Relaxed crystal structures

Ti3Cr3SbAs2 (P-62m), relaxed in r2SCAN:
{"group": "P-62m", "cell": {"a": 6.722, "c": 3.748}, "sites": [["Ti", "3g", 0.5753, 0, 0.5], ["Cr", "3f", 0.2678, 0, 0], ["As", "2c", "1/3", "2/3", 0], ["Sb", "1b", 0, 0, 0.5]]}

ZrTiCr2Ge2 (P-62m), relaxed in r2SCAN:
{"group": "P-62m", "cell": {"a": 6.74, "c": 7.329}, "sites": [["Ti", "3f", 0.5913, 0, 0], ["Zr", "3g", 0.5867, 0, 0.5], ["Cr", "6i", 0.248, 0, 0.2418], ["Ge", "4h", "1/3", "2/3", 0.2379], ["Ge", "1a", 0, 0, 0], ["Ge", "1b", 0, 0, 0.5]]}

HfTi2Cr3Ge3 (P21/c), relaxed in r2SCAN:
{"group": "P2_1/c", "cell": {"a": 10.885, "b": 7.878, "c": 6.593, "beta": 90.04}, "sites": [["Hf", "4e", 0.5847, 0.1719, 0.0379], ["Ti", "4e", 0.2481, 0.17, 0.0389], ["Ti", "4e", 0.9178, 0.1679, 0.0411], ["Cr", "4e", 0.5877, 0.5576, 0.1325], ["Cr", "4e", 0.2397, 0.5598, 0.1293], ["Cr", "4e", 0.9227, 0.5596, 0.1272], ["Ge", "4e", 0.5899, 0.6361, 0.7569], ["Ge", "4e", 0.2421, 0.636, 0.7528], ["Ge", "4e", 0.9177, 0.6426, 0.7491]]}
